Relaxed structures from a DFT study of these cases:
- tricarbonyl(trimethylenemethane)ruthenium adsorbed on a full inhibitor layer of acetic acid (bound by AcOH + OH* → C2H3O2* + H2O; 5.6 per nm²) on Cu2O(100) with 5.6 bridging OH per nm² (a model of copper's native oxide)
- the reaction [C2H3O2]* + Ru(tmm)(CO)3 → [C2H3O2]Ru(tmm)(CO)2* + CO (Ru(tmm)(CO)3 = tricarbonyl(trimethylenemethane)ruthenium) at a full inhibitor layer of acetic acid (bound by AcOH + OH* → C2H3O2* + H2O; 5.6 per nm²) on Cu2O(100) with 5.6 bridging OH per nm² (a model of copper's native oxide)
- the reaction Ru(tmm)(CO)3 → Ru(tmm)(CO)2* + CO (Ru(tmm)(CO)3 = tricarbonyl(trimethylenemethane)ruthenium) at a full inhibitor layer of acetic acid (bound by AcOH + OH* → C2H3O2* + H2O; 5.6 per nm²) on Cu2O(100) with 5.6 bridging OH per nm² (a model of copper's native oxide)
- tricarbonyl(trimethylenemethane)ruthenium adsorbed on a full inhibitor layer of acetic acid (bound by AcOH + OH* → C2H3O2* + H2O; 5.6 per nm²), less one molecule per cell, on Cu2O(100) with 5.6 bridging OH per nm² (a model of copper's native oxide)
- the reaction O-H* + Ru(tmm)(CO)3 → O-Ru(CO)3(tmm·H)* (Ru(tmm)(CO)3 = tricarbonyl(trimethylenemethane)ruthenium) at a full inhibitor layer of acetic acid (bound by AcOH + OH* → C2H3O2* + H2O; 5.6 per nm²), less one molecule per cell, on Cu2O(100) with 5.6 bridging OH per nm² (a model of copper's native oxide)
- the reaction [C2H3O2]* + Ru(tmm)(CO)3 → [C2H3O2]Ru(tmm)(CO)2* + CO (Ru(tmm)(CO)3 = tricarbonyl(trimethylenemethane)ruthenium) at a full inhibitor layer of acetic acid (bound by AcOH + OH* → C2H3O2* + H2O; 5.6 per nm²), less one molecule per cell, on Cu2O(100) with 5.6 bridging OH per nm² (a model of copper's native oxide)
- the reaction Ru(tmm)(CO)3 → Ru(tmm)(CO)2* + CO (Ru(tmm)(CO)3 = tricarbonyl(trimethylenemethane)ruthenium) at a full inhibitor layer of acetic acid (bound by AcOH + OH* → C2H3O2* + H2O; 5.6 per nm²), less one molecule per cell, on Cu2O(100) with 5.6 bridging OH per nm² (a model of copper's native oxide)

They can include metastable forms and reference structures, such as a clean host or a free molecule. Learned potentials proposed many of the starting structures, and made any amorphous part.

A slab (C16Cu64H32O48), relaxed in r2SCAN+rVV10 with the first 56 atoms held:
160
Lattice="11.9648 0 0 0 11.9648 0 0 0 25" pbc="T T F"
H 2.984 0.804 6.008
H 8.967 0.816 6.012
H 5.975 3.802 6.002
H 11.955 3.81 6.005
H 2.991 6.791 6.003
H 8.97 6.787 6
H 5.982 9.79 6.003
H 11.963 9.783 6.015
O 5.976 2.989 6.521
O 11.957 2.994 6.521
O 2.989 5.976 6.522
O 8.971 5.975 6.521
O 5.98 8.975 6.521
O 11.962 8.967 6.53
O 2.984 11.954 6.526
O 8.966 11.963 6.525
Cu 1.565 0.014 7.71
Cu 4.402 0.014 7.711
Cu 7.549 0.019 7.712
Cu 10.384 0.017 7.71
Cu 1.411 3.013 7.706
Cu 4.558 3.011 7.706
Cu 7.394 3.013 7.707
Cu 10.54 3.014 7.707
Cu 1.57 6.001 7.707
Cu 4.406 5.999 7.708
Cu 7.552 5.999 7.706
Cu 10.388 6.001 7.708
Cu 1.416 8.988 7.714
Cu 4.563 8.997 7.707
Cu 7.397 8.995 7.708
Cu 10.542 8.988 7.713
O 5.975 0.001 8.656
O 2.984 2.989 8.651
O 8.967 2.991 8.653
O 5.98 5.982 8.652
O 11.962 5.983 8.652
O 2.992 8.972 8.655
O 8.968 8.971 8.656
O 11.957 11.963 8.655
Cu 2.983 1.487 9.713
Cu 5.978 1.505 9.71
Cu 8.969 1.488 9.714
Cu 11.959 1.503 9.708
Cu 2.985 4.491 9.708
Cu 5.98 4.481 9.716
Cu 8.97 4.493 9.71
Cu 11.96 4.482 9.714
Cu 2.989 7.469 9.715
Cu 5.978 7.486 9.708
Cu 8.969 7.469 9.718
Cu 11.961 7.485 9.71
Cu 2.986 10.476 9.71
Cu 5.977 10.463 9.717
Cu 8.969 10.476 9.71
Cu 11.958 10.46 9.715
O 2.947 0 10.788
O 0.048 2.995 10.791
O 5.943 2.994 10.783
O 3.003 5.97 10.782
O 8.971 5.975 10.783
O 0.018 8.97 10.798
O 5.941 8.972 10.808
O 8.994 11.958 10.8
Cu 7.454 2.839 11.805
Cu 10.502 2.868 11.823
Cu 10.478 5.969 11.825
Cu 7.471 6.064 11.833
Cu 10.476 0.003 11.884
Cu 1.519 2.92 11.888
Cu 4.475 2.918 11.874
Cu 1.53 5.993 11.867
Cu 4.484 6.068 11.856
Cu 1.498 8.961 11.89
Cu 4.454 8.978 11.897
Cu 7.453 8.997 11.856
Cu 10.492 9.052 11.868
Cu 7.495 11.847 11.853
Cu 4.403 11.894 11.9
Cu 1.497 11.954 11.907
O 8.969 2.653 12.806
O 0.008 6.028 12.884
O 5.983 6.194 12.895
O 8.968 9.087 12.892
O 5.966 11.828 12.861
O -0.001 0.011 12.962
O 3.006 2.762 12.957
O 2.971 9.004 12.966
Cu 8.98 4.323 13.589
Cu 6.07 4.544 13.701
Cu 2.933 10.826 13.669
Cu 5.993 1.446 13.785
Cu 3.04 4.376 13.837
Cu 0.163 4.479 13.834
Cu 9.002 7.469 13.78
Cu 3.058 7.422 13.861
Cu 11.884 7.544 13.902
Cu 11.719 10.458 13.946
Cu 0.09 1.521 13.981
Cu 9.293 1.409 14.124
Cu 6.266 7.585 14.079
Cu 3.145 1.379 14.2
Cu 8.626 10.325 14.203
Cu 5.509 10.689 14.219
O 9.027 5.847 14.692
O 6.103 3.007 14.771
O 3.134 5.884 14.916
O 0.223 3.043 15.009
O 11.672 8.973 15.052
O 2.247 10.785 15.486
O 6.623 8.304 15.735
O 9.578 0.824 15.845
O 5.21 10.038 15.91
O 8.293 10.955 15.9
O 3.194 0.783 15.973
C 9.221 5.451 15.961
C 6.284 3.24 16.082
O 9.402 4.273 16.195
C 3.48 6.03 16.204
C 0.272 3.344 16.313
C 2.677 11.633 16.309
C 5.953 9.142 16.406
C 11.836 9.127 16.375
H 6.706 1.168 16.473
H 3.472 3.878 16.45
O 6.424 4.374 16.482
C 8.961 11.875 16.46
O 3.743 7.132 16.641
H 9.427 7.499 16.608
O 0.404 4.498 16.666
H 0.209 7.008 16.668
H 0.258 1.225 16.768
C 6.223 2.022 16.95
H 1.604 8.059 16.878
O 11.497 10.157 16.92
C 3.454 4.792 17.046
C 9.138 6.522 16.999
H 5.17 1.749 17.078
C 0.527 7.975 17.063
C 0.137 2.191 17.256
H 8.089 6.586 17.299
H 2.518 4.805 17.609
H 11.092 2.239 17.667
H 4.296 4.814 17.733
C 2.57 11.309 17.768
H 6.671 2.235 17.917
H 9.744 6.244 17.858
C 6.045 9.05 17.896
H 3.117 10.382 17.946
H 1.523 11.121 18.009
C 9.023 11.877 17.955
H 0.85 2.309 18.072
H 0.351 8.027 18.135
H 5.395 8.23 18.213
H 7.067 8.81 18.187
H 9.922 11.325 18.238
H 9.099 0.929 18.335
H 2.97 0.144 18.385
H 5.717 9.974 18.366
H 8.155 11.37 18.373

A slab (C23Cu64H38O51Ru), relaxed in r2SCAN+rVV10 with the first 56 atoms held:
177
Lattice="11.9648 0 0 0 11.9648 0 0 0 30" pbc="T T F"
H 2.984 0.804 6.008
H 8.967 0.816 6.012
H 5.975 3.802 6.002
H 11.955 3.81 6.005
H 2.991 6.791 6.003
H 8.97 6.787 6
H 5.982 9.79 6.003
H 11.963 9.783 6.015
O 5.976 2.989 6.521
O 11.957 2.994 6.521
O 2.989 5.976 6.522
O 8.971 5.975 6.521
O 5.98 8.975 6.521
O 11.962 8.967 6.53
O 2.984 11.954 6.526
O 8.966 11.963 6.525
Cu 1.565 0.014 7.71
Cu 4.402 0.014 7.711
Cu 7.549 0.019 7.712
Cu 10.384 0.017 7.71
Cu 1.411 3.013 7.706
Cu 4.558 3.011 7.706
Cu 7.394 3.013 7.707
Cu 10.54 3.014 7.707
Cu 1.57 6.001 7.707
Cu 4.406 5.999 7.709
Cu 7.552 5.999 7.706
Cu 10.388 6.001 7.708
Cu 1.416 8.988 7.714
Cu 4.563 8.997 7.707
Cu 7.397 8.995 7.708
Cu 10.542 8.988 7.713
O 5.975 0.001 8.656
O 2.984 2.989 8.651
O 8.967 2.991 8.653
O 5.98 5.982 8.652
O 11.962 5.983 8.652
O 2.992 8.972 8.655
O 8.968 8.971 8.656
O 11.957 11.963 8.655
Cu 2.983 1.487 9.713
Cu 5.978 1.505 9.71
Cu 8.969 1.488 9.714
Cu 11.959 1.503 9.708
Cu 2.985 4.491 9.708
Cu 5.98 4.481 9.716
Cu 8.97 4.493 9.71
Cu 11.96 4.482 9.714
Cu 2.989 7.469 9.715
Cu 5.978 7.486 9.708
Cu 8.969 7.469 9.718
Cu 11.961 7.485 9.71
Cu 2.986 10.476 9.71
Cu 5.977 10.463 9.717
Cu 8.969 10.476 9.71
Cu 11.958 10.46 9.715
O 2.945 -0.001 10.789
O 0.07 2.996 10.799
O 5.999 2.99 10.787
O 2.933 5.972 10.788
O 9.027 5.972 10.79
O 5.94 8.968 10.801
O 11.935 8.971 10.79
O 8.969 11.963 10.782
Cu 7.503 2.885 11.835
Cu 10.531 2.927 11.849
Cu 4.451 5.999 11.821
Cu 7.498 5.983 11.813
Cu 7.451 8.936 11.84
Cu 10.426 8.978 11.833
Cu 1.476 0.067 11.886
Cu 10.407 0.092 11.916
Cu 1.551 2.929 11.901
Cu 4.528 2.879 11.871
Cu 1.474 5.939 11.91
Cu 10.497 5.894 11.903
Cu 1.462 9.006 11.852
Cu 4.436 8.978 11.859
Cu 7.508 11.844 11.88
Cu 4.417 11.87 11.88
O 5.975 6.029 12.838
O 11.934 0.268 12.922
O 3.057 2.715 12.949
O 9.015 2.705 12.86
O 8.94 9 12.884
O 2.943 9.084 12.904
O 5.966 11.766 12.862
O 0.003 5.896 13.017
Cu 9.089 10.805 13.621
Cu 8.98 4.34 13.7
Cu 6.083 4.416 13.729
Cu 8.896 7.397 13.742
Cu 2.914 10.876 13.666
Cu 5.953 1.39 13.787
Cu 3.135 4.355 13.787
Cu 2.927 7.472 13.754
Cu 11.715 10.647 13.81
Cu 11.945 7.528 13.857
Cu 0.255 1.686 14.037
Cu 9.01 1.347 14.124
Cu 0.358 4.439 14.079
Cu 6.158 7.417 14.05
Cu 3.168 1.404 14.268
Cu 5.515 10.68 14.264
O 3.127 5.921 14.783
O 8.927 5.857 14.782
O 11.744 9.092 14.835
O 6.037 2.911 14.852
O 0.711 3.014 15.245
O 8.523 10.562 15.475
O 2.291 10.779 15.488
O 6.326 8.07 15.755
O 8.965 0.749 15.873
C 9.613 5.778 15.933
O 3.198 0.782 16.027
C 3.503 6.177 16.046
O 5.256 10.036 15.955
C 6.608 2.963 16.075
O 10.474 4.932 16.087
C 11.782 9.331 16.157
C 8.719 11.525 16.256
C 2.702 11.613 16.334
O 7.298 3.905 16.394
H 3.811 4.072 16.4
C 5.788 8.99 16.432
H 6.171 0.884 16.463
O 3.393 7.303 16.485
C 0.564 3.033 16.569
H 11.95 7.227 16.627
H 9.162 7.778 16.561
O 11.476 10.428 16.581
H 11.784 1.032 16.723
H 5.202 5.149 16.708
H 10.581 2.307 16.797
C 4.115 5.042 16.796
H 1.401 8.212 16.946
C 6.22 1.841 16.987
C 9.175 6.762 16.968
C 0.308 8.203 16.996
C 11.586 2.03 17.125
O 1.196 3.863 17.216
H 8.143 6.518 17.229
H 5.208 2.043 17.351
C 8.627 11.284 17.733
H 6.909 1.793 17.826
H 3.845 5.11 17.848
H 9.806 6.697 17.849
C 2.585 11.253 17.782
C 5.759 8.817 17.92
H 2.947 10.234 17.922
H 0.005 8.34 18.031
H 9.198 10.392 17.984
H 7.581 11.102 17.991
H 1.526 11.258 18.052
H 11.625 2.024 18.21
H 4.907 8.173 18.151
H 8.995 0.173 18.295
H 6.663 8.316 18.263
H 5.624 9.771 18.424
H 3.135 11.947 18.413
H 3.559 2.741 19.114
C 6.912 4.988 19.28
C 1.728 6.09 19.307
Ru 1.183 4.296 19.4
O 2.11 7.17 19.448
H 1.502 1.439 19.471
C 11.307 4.655 19.543
O 6.939 3.938 19.688
O 10.192 4.875 19.74
C 3.217 3.448 19.863
C 1.182 2.179 20.196
H 3.949 4.166 20.214
C 2.16 3.061 20.738
H 0.32 1.918 20.799
C 1.606 4.146 21.51
H 2.28 4.906 21.889
H 0.741 3.944 22.131

A slab (C22Cu64H38O50Ru), relaxed in r2SCAN+rVV10 with the first 56 atoms held:
175
Lattice="11.9648 0 0 0 11.9648 0 0 0 30" pbc="T T F"
H 2.984 0.804 6.008
H 8.967 0.816 6.012
H 5.975 3.802 6.002
H 11.955 3.81 6.005
H 2.991 6.791 6.003
H 8.97 6.787 6
H 5.982 9.79 6.003
H 11.963 9.783 6.015
O 5.976 2.989 6.521
O 11.957 2.994 6.521
O 2.989 5.976 6.522
O 8.971 5.975 6.521
O 5.98 8.975 6.521
O 11.962 8.967 6.53
O 2.984 11.954 6.526
O 8.966 11.963 6.525
Cu 1.565 0.014 7.71
Cu 4.402 0.014 7.711
Cu 7.549 0.019 7.712
Cu 10.384 0.017 7.71
Cu 1.411 3.013 7.706
Cu 4.558 3.011 7.706
Cu 7.394 3.013 7.707
Cu 10.54 3.014 7.707
Cu 1.57 6.001 7.707
Cu 4.406 5.999 7.709
Cu 7.552 5.999 7.706
Cu 10.388 6.001 7.708
Cu 1.416 8.988 7.714
Cu 4.563 8.997 7.707
Cu 7.397 8.995 7.708
Cu 10.542 8.988 7.713
O 5.975 0.001 8.656
O 2.984 2.989 8.651
O 8.967 2.991 8.653
O 5.98 5.982 8.652
O 11.962 5.983 8.652
O 2.992 8.972 8.655
O 8.968 8.971 8.656
O 11.957 11.963 8.655
Cu 2.983 1.487 9.713
Cu 5.978 1.505 9.71
Cu 8.969 1.488 9.714
Cu 11.959 1.503 9.708
Cu 2.985 4.491 9.708
Cu 5.98 4.481 9.716
Cu 8.97 4.493 9.71
Cu 11.96 4.482 9.714
Cu 2.989 7.469 9.715
Cu 5.978 7.486 9.708
Cu 8.969 7.469 9.718
Cu 11.961 7.485 9.71
Cu 2.986 10.476 9.71
Cu 5.977 10.463 9.717
Cu 8.969 10.476 9.71
Cu 11.958 10.46 9.715
O 0.076 2.995 10.797
O 5.995 2.99 10.788
O 2.925 5.972 10.787
O 9.023 5.972 10.79
O 5.937 8.969 10.801
O 11.95 8.972 10.79
O 2.944 11.963 10.789
O 8.973 11.963 10.783
Cu 7.501 2.884 11.832
Cu 10.531 2.928 11.837
Cu 4.442 5.989 11.823
Cu 7.492 5.976 11.811
Cu 7.453 8.932 11.831
Cu 10.44 8.969 11.829
Cu 1.477 0.061 11.89
Cu 10.411 0.084 11.915
Cu 1.55 2.923 11.906
Cu 4.528 2.875 11.878
Cu 1.471 5.926 11.916
Cu 10.493 5.888 11.904
Cu 1.471 9.004 11.861
Cu 4.433 8.979 11.859
Cu 4.418 11.881 11.878
Cu 7.514 11.855 11.886
O 5.967 6.01 12.837
O 11.934 0.253 12.926
O 9.019 2.71 12.851
O 8.947 8.976 12.868
O 2.949 9.069 12.916
O 5.968 11.799 12.861
O 3.057 2.704 12.954
O 11.962 5.877 13.019
Cu 9.093 10.777 13.606
Cu 8.977 4.341 13.7
Cu 6.106 4.411 13.749
Cu 8.906 7.375 13.734
Cu 2.927 10.873 13.658
Cu 5.974 1.411 13.808
Cu 3.114 4.344 13.792
Cu 2.933 7.457 13.765
Cu 11.724 10.626 13.808
Cu 11.957 7.51 13.86
Cu 0.252 1.668 14.044
Cu 6.181 7.389 14.048
Cu 9.005 1.321 14.088
Cu 0.342 4.417 14.086
Cu 3.168 1.394 14.272
Cu 5.535 10.695 14.252
O 8.918 5.849 14.796
O 3.13 5.907 14.794
O 11.764 9.074 14.837
O 6.073 2.919 14.885
O 0.725 2.994 15.25
O 8.544 10.538 15.464
O 2.326 10.749 15.487
O 6.393 8.085 15.728
O 8.943 0.736 15.844
C 9.641 5.788 15.924
O 5.285 10.029 15.935
O 3.198 0.768 16.028
O 10.541 4.978 16.047
C 6.632 2.967 16.116
C 3.539 6.141 16.051
C 11.817 9.319 16.159
C 8.719 11.512 16.237
H 3.861 4.024 16.325
C 2.719 11.591 16.333
O 7.333 3.896 16.443
C 5.842 8.995 16.407
H 6.208 0.889 16.507
O 3.48 7.267 16.5
C 0.549 3.028 16.573
H 0.039 7.219 16.649
H 9.066 7.75 16.569
O 11.505 10.414 16.583
H 10.544 2.331 16.716
H 11.739 1.046 16.764
C 4.103 4.977 16.795
H 5.189 5.106 16.831
H 1.463 8.211 16.912
C 6.213 1.851 17.022
C 9.193 6.745 16.98
C 0.371 8.2 16.996
C 11.525 2.061 17.113
O 1.196 3.839 17.226
H 5.181 2.039 17.329
H 8.205 6.412 17.308
C 8.629 11.279 17.715
H 3.723 4.983 17.816
H 9.879 6.74 17.821
C 2.596 11.236 17.782
H 6.86 1.824 17.895
C 5.841 8.824 17.896
H 2.957 10.218 17.929
H 0.1 8.35 18.038
H 9.238 10.414 17.975
H 7.592 11.056 17.973
H 1.536 11.242 18.047
H 5.096 8.062 18.134
H 11.504 2.097 18.198
H 6.814 8.468 18.23
H 8.959 0.187 18.27
H 5.573 9.749 18.4
H 3.141 11.934 18.413
H 3.479 2.609 19.056
C 1.785 6.045 19.329
H 1.384 1.396 19.434
Ru 1.193 4.266 19.41
O 2.18 7.12 19.471
C 11.336 4.705 19.574
C 3.193 3.318 19.827
O 10.234 4.977 19.775
C 1.11 2.139 20.174
H 3.968 3.993 20.171
C 2.134 2.968 20.714
H 0.244 1.91 20.784
C 1.642 4.065 21.511
H 2.355 4.788 21.89
H 0.78 3.892 22.146

A slab (C21Cu64H36O50Ru), relaxed in r2SCAN+rVV10 with the first 56 atoms held:
172
Lattice="11.9648 0 0 0 11.9648 0 0 0 30" pbc="T T F"
H 2.984 0.804 6.008
H 8.967 0.816 6.012
H 5.975 3.802 6.002
H 11.955 3.81 6.005
H 2.991 6.791 6.003
H 8.97 6.787 6
H 5.982 9.79 6.003
H 11.963 9.783 6.015
O 5.976 2.989 6.521
O 11.957 2.994 6.521
O 2.989 5.976 6.522
O 8.971 5.975 6.521
O 5.98 8.975 6.521
O 11.962 8.967 6.53
O 2.984 11.954 6.526
O 8.966 11.963 6.525
Cu 1.565 0.014 7.71
Cu 4.402 0.014 7.711
Cu 7.549 0.019 7.712
Cu 10.384 0.017 7.71
Cu 1.411 3.013 7.706
Cu 4.558 3.011 7.706
Cu 7.394 3.013 7.707
Cu 10.54 3.014 7.707
Cu 1.57 6.001 7.707
Cu 4.406 5.999 7.709
Cu 7.552 5.999 7.706
Cu 10.388 6.001 7.708
Cu 1.416 8.988 7.714
Cu 4.563 8.997 7.707
Cu 7.397 8.995 7.708
Cu 10.542 8.988 7.713
O 5.975 0.001 8.656
O 2.984 2.989 8.651
O 8.967 2.991 8.653
O 5.98 5.982 8.652
O 11.962 5.983 8.652
O 2.992 8.972 8.655
O 8.968 8.971 8.656
O 11.957 11.963 8.655
Cu 2.983 1.487 9.713
Cu 5.978 1.505 9.71
Cu 8.969 1.488 9.714
Cu 11.959 1.503 9.708
Cu 2.985 4.491 9.708
Cu 5.98 4.481 9.716
Cu 8.97 4.493 9.71
Cu 11.96 4.482 9.714
Cu 2.989 7.469 9.715
Cu 5.978 7.486 9.708
Cu 8.969 7.469 9.718
Cu 11.961 7.485 9.71
Cu 2.986 10.476 9.71
Cu 5.977 10.463 9.717
Cu 8.969 10.476 9.71
Cu 11.958 10.46 9.715
O 0.059 2.993 10.786
O 5.956 2.994 10.783
O 2.931 5.971 10.773
O 9.021 5.973 10.783
O 5.958 8.974 10.81
O 11.932 8.973 10.803
O 3.019 11.961 10.792
O 8.939 11.96 10.794
Cu 7.475 2.899 11.81
Cu 10.522 2.903 11.826
Cu 4.435 6.008 11.808
Cu 7.505 5.979 11.813
Cu 1.52 11.952 11.85
Cu 1.517 2.86 11.891
Cu 4.489 2.869 11.879
Cu 10.493 5.935 11.878
Cu 1.477 5.951 11.88
Cu 7.455 8.938 11.877
Cu 1.47 8.962 11.867
Cu 4.46 8.979 11.884
Cu 10.422 8.972 11.865
Cu 4.466 11.929 11.933
Cu 7.501 11.907 11.934
Cu 10.394 11.956 11.913
O 8.998 2.697 12.813
O 5.963 6.064 12.797
O 0 0.078 12.874
O 3.007 2.647 12.942
O 2.956 8.98 12.924
O 8.937 8.96 12.939
O 5.99 0.003 12.969
O 0.007 5.955 12.967
Cu 2.946 10.819 13.618
Cu 2.976 4.312 13.722
Cu 9.034 4.334 13.658
Cu 5.996 4.491 13.742
Cu 9.016 10.766 13.688
Cu 2.982 7.396 13.818
Cu 9.021 7.366 13.834
Cu 6.069 1.605 13.883
Cu 11.952 4.398 13.922
Cu 11.841 7.538 13.879
Cu 11.666 10.541 13.87
Cu 0.018 1.515 13.994
Cu 6.208 7.405 14.034
Cu 9.077 1.366 14.113
Cu 5.48 10.697 14.188
Cu 3.026 1.357 14.274
O 2.979 5.823 14.812
O 9.089 5.794 14.846
O 6.059 3.108 14.949
O 11.62 9.033 14.947
O 0.033 2.974 15.117
O 2.224 10.66 15.421
H 6.883 3.239 15.453
O 8.465 10.703 15.554
O 6.457 8.091 15.714
O 5.115 9.891 15.796
O 9.13 0.845 15.892
O 3.012 0.702 16.008
C 8.684 5.462 16.067
C 3.207 5.794 16.134
H 2.33 3.842 16.303
O 8.245 4.341 16.282
C 5.778 8.961 16.334
C 11.745 9.188 16.274
C 2.589 11.496 16.285
C 8.761 11.665 16.307
C 11.704 3.19 16.412
H 4.079 3.889 16.515
H 11.822 7.053 16.6
O 6.001 0.725 16.708
C 3.147 4.421 16.736
H 8.946 7.496 16.733
H 11.536 1.072 16.789
O 11.432 4.308 16.796
O 3.443 6.81 16.751
H 1.366 7.926 16.84
O 11.496 10.253 16.797
C 0.283 7.978 16.995
C 8.867 6.488 17.137
C 11.842 1.988 17.294
H 0.935 1.895 17.561
C 5.867 1.328 17.672
H 6.363 4.467 17.69
H 9.787 6.225 17.666
C 2.516 11.114 17.732
H 3.024 4.494 17.813
H 8.04 6.424 17.842
C 5.742 8.857 17.829
H 2.689 10.044 17.835
C 8.713 11.461 17.791
H 0.085 8.064 18.061
H 5.02 8.078 18.085
H 7.907 10.778 18.053
H 9.661 11 18.081
H 1.509 11.329 18.098
H 11.265 2.135 18.205
H 6.717 8.552 18.206
H 8.6 0.444 18.312
H 5.429 9.798 18.278
H 3.237 11.683 18.315
H 8.297 3.112 18.364
C 5.971 4.371 18.694
H 5.121 4.991 18.949
Ru 5.765 2.23 19.358
C 7.867 3.028 19.355
C 3.863 2.234 19.514
O 2.72 2.268 19.603
C 6.857 3.964 19.74
H 8.491 2.598 20.129
C 6.107 0.648 20.367
C 6.224 3.696 20.994
O 6.341 11.671 20.977
H 5.377 4.303 21.29
H 6.816 3.279 21.8

A slab (C21Cu64H36O50Ru), relaxed in r2SCAN+rVV10 with the first 56 atoms held:
172
Lattice="11.9648 0 0 0 11.9648 0 0 0 30" pbc="T T F"
H 2.984 0.804 6.008
H 8.967 0.816 6.012
H 5.975 3.802 6.002
H 11.955 3.81 6.005
H 2.991 6.791 6.003
H 8.97 6.787 6
H 5.982 9.79 6.003
H 11.963 9.783 6.015
O 5.976 2.989 6.521
O 11.957 2.994 6.521
O 2.989 5.976 6.522
O 8.971 5.975 6.521
O 5.98 8.975 6.521
O 11.962 8.967 6.53
O 2.984 11.954 6.526
O 8.966 11.963 6.525
Cu 1.565 0.014 7.71
Cu 4.402 0.014 7.711
Cu 7.549 0.019 7.712
Cu 10.384 0.017 7.71
Cu 1.411 3.013 7.706
Cu 4.558 3.011 7.706
Cu 7.394 3.013 7.707
Cu 10.54 3.014 7.707
Cu 1.57 6.001 7.707
Cu 4.406 5.999 7.709
Cu 7.552 5.999 7.706
Cu 10.388 6.001 7.708
Cu 1.416 8.988 7.714
Cu 4.563 8.997 7.707
Cu 7.397 8.995 7.708
Cu 10.542 8.988 7.713
O 5.975 0.001 8.656
O 2.984 2.989 8.651
O 8.967 2.991 8.653
O 5.98 5.982 8.652
O 11.962 5.983 8.652
O 2.992 8.972 8.655
O 8.968 8.971 8.656
O 11.957 11.963 8.655
Cu 2.983 1.487 9.713
Cu 5.978 1.505 9.71
Cu 8.969 1.488 9.714
Cu 11.959 1.503 9.708
Cu 2.985 4.491 9.708
Cu 5.98 4.481 9.716
Cu 8.97 4.493 9.71
Cu 11.96 4.482 9.714
Cu 2.989 7.469 9.715
Cu 5.978 7.486 9.708
Cu 8.969 7.469 9.718
Cu 11.961 7.485 9.71
Cu 2.986 10.476 9.71
Cu 5.977 10.463 9.717
Cu 8.969 10.476 9.71
Cu 11.958 10.46 9.715
O 3.005 -0.001 10.787
O 0.063 2.994 10.792
O 5.932 2.993 10.788
O 2.962 5.971 10.778
O 9.005 5.972 10.787
O 5.973 8.973 10.804
O 11.911 8.971 10.801
O 8.964 11.96 10.787
Cu 7.457 2.899 11.811
Cu 10.518 2.905 11.826
Cu 4.464 6.002 11.825
Cu 7.496 5.973 11.832
Cu 1.461 8.974 11.842
Cu 1.516 0.01 11.855
Cu 1.515 2.895 11.915
Cu 4.468 2.899 11.9
Cu 10.485 5.928 11.875
Cu 1.5 5.958 11.878
Cu 7.461 8.925 11.875
Cu 4.466 8.986 11.858
Cu 10.401 8.958 11.864
Cu 4.468 11.945 11.902
Cu 7.518 11.917 11.915
Cu 10.418 11.96 11.907
O 8.987 2.687 12.806
O 5.975 6.057 12.849
O 5.994 0.023 12.927
O 0.008 0.071 12.894
O 0.016 5.951 12.949
O 2.957 9.042 12.879
O 2.994 2.714 12.99
O 8.926 8.936 12.952
Cu 9.03 10.777 13.636
Cu 2.975 10.869 13.605
Cu 8.969 4.319 13.664
Cu 3.006 4.349 13.825
Cu 5.949 4.468 13.774
Cu 8.947 7.348 13.849
Cu 3.079 7.456 13.762
Cu 6.044 1.597 13.884
Cu 11.824 4.411 13.916
Cu 11.761 7.508 13.879
Cu 11.642 10.528 13.875
Cu 11.901 1.519 13.998
Cu 6.01 7.481 14.03
Cu 8.981 1.351 14.108
Cu 2.889 1.398 14.29
Cu 5.455 10.887 14.278
O 3.034 5.915 14.822
O 8.955 5.777 14.852
O 11.512 9.005 14.932
O 5.96 3.068 14.97
O 11.783 2.984 15.102
O 2.091 10.646 15.331
H 6.745 3.204 15.533
O 8.363 10.639 15.469
O 6.148 8.201 15.71
O 8.937 0.795 15.881
O 5.063 10.161 15.907
O 2.753 0.705 16.005
C 8.534 5.445 16.072
C 2.896 6.124 16.135
C 2.363 11.476 16.235
O 8.141 4.313 16.298
C 11.499 9.176 16.256
C 8.605 11.591 16.254
C 11.512 3.176 16.405
C 5.571 9.101 16.378
H 2.989 4.012 16.54
H 11.463 7.039 16.585
O 3.002 7.246 16.589
H 8.764 7.499 16.702
O 11.279 10.272 16.731
H 11.246 1.085 16.811
O 11.22 4.282 16.808
H 4.909 1.707 16.855
H 1.444 4.811 16.894
C 2.532 4.919 16.941
C 8.635 6.503 17.123
H 0.942 7.889 17.13
C 11.817 7.956 17.06
H 0.817 1.776 17.326
C 11.705 1.966 17.26
O 5.493 5.364 17.273
H 6.364 0.774 17.471
C 5.499 1.381 17.7
H 9.495 6.244 17.745
H 7.743 6.474 17.744
C 2.211 11.056 17.663
C 8.525 11.337 17.731
H 2.459 9.999 17.753
C 5.467 8.896 17.86
H 1.163 11.177 17.948
C 5.648 4.483 17.99
H 2.817 5.065 17.98
H 4.653 8.188 18.033
H 7.639 10.747 17.962
H 9.405 10.75 18
H 11.406 8.051 18.063
H 6.384 8.452 18.242
H 8.532 0.303 18.292
H 11.298 2.144 18.251
H 2.836 11.662 18.314
H 3.202 2.501 18.402
H 5.245 9.833 18.369
C 4.861 1.234 18.969
O 8.965 2.982 19.029
C 7.823 3.022 19.057
C 3.826 2.188 19.23
Ru 5.912 3.017 19.182
H 6.599 0.342 19.914
C 5.728 0.965 20.074
H 3.369 2.208 20.212
C 5.798 4.015 20.808
H 5.312 0.955 21.074
O 5.705 4.595 21.79
